Relaxed structures: Fm-3m HfC(100) on Pmn21 AgCd2GaS4(010)

10 cells of HfC(100) on 2 of AgCd2GaS4(010), with [011] along [001]; the film is strained by +0.9% and −0.7% in the plane and +0.2% along its normal. The learned potential PET-MAD placed the film on the substrate, for up to three pairs of terminations. DFT then relaxed up to 6 Å on each side of the interface, with the rest of the substrate held and the rest of the film rigid, and the same atoms of each slab alone.

The interface (16 Ag, 50 C, 32 Cd, 16 Ga, 50 Hf and 64 S atoms), relaxed in r2SCAN+rVV10:
228
Lattice="6.6091 0 0 0 16.2703 0 0 0 50.4" pbc="T T F"
S 6.037 2.192 6.68
S 6.035 5.959 6.691
S 6.037 10.327 6.68
S 6.035 14.095 6.691
Cd 3.757 2.042 7.456
Cd 3.752 6.091 7.464
Cd 3.757 10.177 7.456
Cd 3.752 14.226 7.464
S 2.34 4.066 7.734
S 2.34 12.201 7.734
Ga 0.026 4.073 7.76
Ga 0.026 12.208 7.76
Ag 6.53 0.011 7.885
Ag 6.53 8.146 7.885
S 2.523 0.002 8.194
S 2.523 8.137 8.194
S 5.902 4.068 9.982
S 5.902 12.203 9.982
Ag 3.346 4.065 10.094
Ag 3.346 12.2 10.094
Ga 3.315 0 10.333
S 5.591 0 10.315
Ga 3.315 8.135 10.333
S 5.591 8.135 10.315
S 2.567 1.896 11.312
Cd 0.03 2.056 11.32
Cd 0.03 6.079 11.32
S 2.567 6.239 11.312
S 2.567 10.031 11.312
Cd 0.03 10.191 11.32
Cd 0.03 14.214 11.32
S 2.567 14.374 11.312
Cd 3.335 2.011 13.735
S 5.872 2.171 13.743
S 5.872 5.964 13.743
Cd 3.335 6.124 13.735
Cd 3.335 10.147 13.735
S 5.872 10.307 13.743
S 5.872 14.099 13.743
Cd 3.335 14.259 13.735
Ga 0.011 4.068 14.765
S 2.287 4.068 14.752
Ga 0.011 12.203 14.765
S 2.287 12.203 14.752
Ag 0.008 0 14.866
Ag 0.008 8.135 14.866
S 2.542 0 15.05
S 2.542 8.135 15.05
S 5.847 4.068 16.907
S 5.847 12.203 16.907
Ag 3.312 4.068 17.091
Ag 3.312 12.203 17.091
Ga 3.316 0 17.192
S 5.591 0 17.205
Ga 3.316 8.135 17.192
S 5.591 8.135 17.205
S 2.567 1.896 18.214
Cd 0.03 2.056 18.222
Cd 0.03 6.079 18.222
S 2.567 6.239 18.214
S 2.567 10.031 18.214
Cd 0.03 10.191 18.222
Cd 0.03 14.214 18.222
S 2.567 14.374 18.214
Cd 3.335 2.011 20.637
S 5.872 2.171 20.645
S 5.872 5.964 20.645
Cd 3.335 6.124 20.637
Cd 3.335 10.147 20.637
S 5.872 10.307 20.645
S 5.872 14.099 20.645
Cd 3.335 14.259 20.637
Ga 0.011 4.068 21.667
S 2.287 4.068 21.654
Ga 0.011 12.203 21.667
S 2.287 12.203 21.654
Ag 0.008 0 21.768
Ag 0.008 8.135 21.768
S 2.542 0 21.952
S 2.542 8.135 21.952
S 5.847 4.068 23.809
S 5.847 12.203 23.809
Ag 3.312 4.068 23.993
Ag 3.312 12.203 23.993
Ga 3.316 0 24.095
S 5.591 0 24.107
Ga 3.316 8.135 24.095
S 5.591 8.135 24.107
S 2.567 1.896 25.117
Cd 0.03 2.056 25.124
Cd 0.03 6.079 25.124
S 2.567 6.239 25.117
S 2.567 10.031 25.117
Cd 0.03 10.191 25.124
Cd 0.03 14.214 25.124
S 2.567 14.374 25.117
Cd 3.323 2.086 27.547
S 5.856 5.948 27.543
Cd 3.312 6.058 27.549
Cd 3.408 10.136 27.483
Cd 3.415 14.282 27.485
S 5.87 2.155 27.558
S 5.912 10.268 27.564
S 5.919 14.113 27.589
S 2.272 12.208 28.288
Ga 6.598 4.06 28.569
Ga 0.024 12.177 28.581
S 2.264 4.069 28.711
Ag 0.01 8.09 28.748
S 2.55 8.156 28.727
S 2.556 16.262 28.736
Ag 0.004 0.019 28.818
Ag 3.526 12.24 30.43
S 5.639 4.067 30.677
S 5.982 12.123 30.773
Ga 3.282 8.294 30.864
Ga 3.292 16.164 30.873
S 5.532 7.993 31.069
S 5.552 0.11 31.154
Ag 3.066 4.122 31.29
S 2.658 10.27 31.765
S 2.663 14.195 31.787
Cd 0.197 14.312 31.794
S 2.459 1.715 31.897
S 2.408 6.499 31.907
Cd 0.21 9.928 31.973
Cd 0.02 2.265 32.104
Cd 6.581 5.897 32.114
C 0.459 2.525 34.45
C 0.47 9.055 34.416
Hf 2.163 0.9 34.465
C 0.453 5.765 34.458
Hf 2.169 7.394 34.459
Hf 2.167 10.657 34.452
C 0.482 12.294 34.453
C 3.812 12.285 34.538
Hf 2.157 13.924 34.458
C 0.478 15.521 34.455
Hf 5.415 0.864 34.587
C 3.82 2.545 34.572
Hf 2.171 4.149 34.566
Hf 5.411 4.146 34.609
C 3.822 5.756 34.57
Hf 5.412 7.434 34.579
C 3.808 9.008 34.551
Hf 5.418 10.684 34.614
Hf 5.422 13.904 34.613
C 3.808 15.562 34.554
C 2.127 0.897 36.79
C 5.449 0.898 36.801
Hf 0.484 2.511 36.818
Hf 3.778 2.511 36.832
C 2.123 4.151 36.775
C 5.451 4.152 36.813
Hf 0.484 5.792 36.815
Hf 3.779 5.791 36.831
C 2.124 7.408 36.78
C 5.45 7.407 36.796
Hf 0.496 9.041 36.812
Hf 3.767 9.037 36.818
C 2.132 10.66 36.788
C 5.449 10.66 36.801
Hf 0.503 12.289 36.818
Hf 3.764 12.29 36.821
C 2.134 13.913 36.797
C 5.447 13.914 36.804
Hf 0.497 15.536 36.814
Hf 3.768 15.537 36.821
Hf 2.134 0.898 39.123
Hf 5.439 0.898 39.123
C 0.482 2.525 39.123
C 3.786 2.525 39.123
Hf 2.134 4.152 39.123
Hf 5.439 4.152 39.123
C 0.482 5.779 39.123
C 3.786 5.779 39.123
Hf 2.134 7.406 39.123
Hf 5.439 7.406 39.123
C 0.482 9.033 39.123
C 3.786 9.033 39.123
Hf 2.134 10.66 39.123
Hf 5.439 10.66 39.123
C 0.482 12.287 39.123
C 3.786 12.287 39.123
Hf 2.134 13.914 39.123
Hf 5.439 13.914 39.123
C 0.482 15.541 39.123
C 3.786 15.541 39.123
Hf 0.482 2.526 41.4
Hf 3.787 2.526 41.4
Hf 0.482 5.78 41.4
Hf 3.787 5.78 41.4
Hf 0.482 9.034 41.4
Hf 3.787 9.034 41.4
Hf 0.482 12.288 41.4
Hf 3.787 12.288 41.4
Hf 0.482 15.543 41.4
Hf 3.787 15.543 41.4
C 2.132 0.896 41.453
C 5.437 0.896 41.453
C 2.132 4.15 41.453
C 5.437 4.15 41.453
C 2.132 7.404 41.453
C 5.437 7.404 41.453
C 2.132 10.658 41.453
C 5.437 10.658 41.453
C 2.132 13.912 41.453
C 5.437 13.912 41.453
Hf 2.134 0.898 43.656
Hf 5.438 0.898 43.656
C 0.481 2.523 43.737
C 3.785 2.523 43.737
Hf 2.134 4.152 43.656
Hf 5.438 4.152 43.656
C 0.481 5.777 43.737
C 3.785 5.777 43.737
Hf 2.134 7.406 43.656
Hf 5.438 7.406 43.656
C 0.481 9.031 43.737
C 3.785 9.031 43.737
Hf 2.134 10.66 43.656
Hf 5.438 10.66 43.656
C 0.481 12.285 43.737
C 3.785 12.285 43.737
Hf 2.134 13.914 43.656
Hf 5.438 13.914 43.656
C 0.481 15.539 43.737
C 3.785 15.539 43.737

The strained slab of Fm-3m HfC(100) alone (50 C and 50 Hf atoms), relaxed in r2SCAN+rVV10:
100
Lattice="6.6091 0 0 0 16.2703 0 0 0 22.4" pbc="T T F"
C 0.485 2.526 6.568
C 3.789 2.526 6.568
C 0.485 5.781 6.568
C 3.789 5.78 6.568
C 0.485 9.035 6.568
C 3.789 9.035 6.568
C 0.485 12.289 6.568
C 3.789 12.289 6.568
C 0.485 15.543 6.568
C 3.789 15.543 6.568
Hf 2.137 0.9 6.65
Hf 5.442 0.9 6.65
Hf 2.137 4.154 6.651
Hf 5.442 4.154 6.65
Hf 2.137 7.408 6.65
Hf 5.442 7.408 6.65
Hf 2.137 10.662 6.65
Hf 5.442 10.662 6.65
Hf 2.137 13.916 6.65
Hf 5.442 13.916 6.65
C 2.137 0.9 8.871
C 5.442 0.9 8.871
Hf 0.485 2.527 8.905
Hf 3.79 2.527 8.905
C 2.137 4.154 8.871
C 5.442 4.154 8.871
Hf 0.485 5.782 8.905
Hf 3.79 5.782 8.905
C 2.137 7.408 8.871
C 5.442 7.408 8.871
Hf 0.485 9.036 8.905
Hf 3.79 9.036 8.905
C 2.137 10.662 8.871
C 5.442 10.662 8.871
Hf 0.485 12.29 8.905
Hf 3.79 12.29 8.905
C 2.137 13.916 8.871
C 5.442 13.916 8.871
Hf 0.485 15.544 8.905
Hf 3.79 15.544 8.905
Hf 2.137 0.9 11.201
Hf 5.442 0.9 11.201
C 0.485 2.527 11.201
C 3.79 2.527 11.201
Hf 2.137 4.154 11.201
Hf 5.442 4.154 11.201
C 0.485 5.782 11.201
C 3.79 5.782 11.201
Hf 2.137 7.409 11.201
Hf 5.442 7.409 11.201
C 0.485 9.036 11.201
C 3.79 9.036 11.201
Hf 2.137 10.663 11.201
Hf 5.442 10.663 11.201
C 0.485 12.29 11.201
C 3.79 12.29 11.201
Hf 2.137 13.917 11.201
Hf 5.442 13.917 11.201
C 0.485 15.544 11.201
C 3.79 15.544 11.201
C 2.135 0.898 13.531
C 5.44 0.898 13.531
Hf 0.486 2.529 13.477
Hf 3.79 2.529 13.477
C 2.135 4.152 13.531
C 5.44 4.152 13.531
Hf 0.486 5.783 13.477
Hf 3.79 5.783 13.477
C 2.135 7.407 13.531
C 5.44 7.407 13.531
Hf 0.486 9.037 13.477
Hf 3.79 9.037 13.477
C 2.135 10.661 13.531
C 5.44 10.661 13.531
Hf 0.486 12.291 13.477
Hf 3.79 12.291 13.477
C 2.135 13.915 13.531
C 5.44 13.915 13.531
Hf 0.486 15.545 13.477
Hf 3.79 15.545 13.477
Hf 2.137 0.9 15.734
Hf 5.441 0.9 15.734
Hf 2.137 4.154 15.734
Hf 5.441 4.154 15.734
Hf 2.137 7.409 15.734
Hf 5.441 7.409 15.734
Hf 2.137 10.663 15.734
Hf 5.441 10.663 15.734
Hf 2.137 13.917 15.734
Hf 5.441 13.917 15.734
C 0.484 2.525 15.814
C 3.788 2.525 15.814
C 0.484 5.779 15.814
C 3.788 5.779 15.814
C 0.484 9.033 15.814
C 3.788 9.033 15.814
C 0.484 12.287 15.814
C 3.788 12.287 15.814
C 0.484 15.541 15.814
C 3.788 15.541 15.814
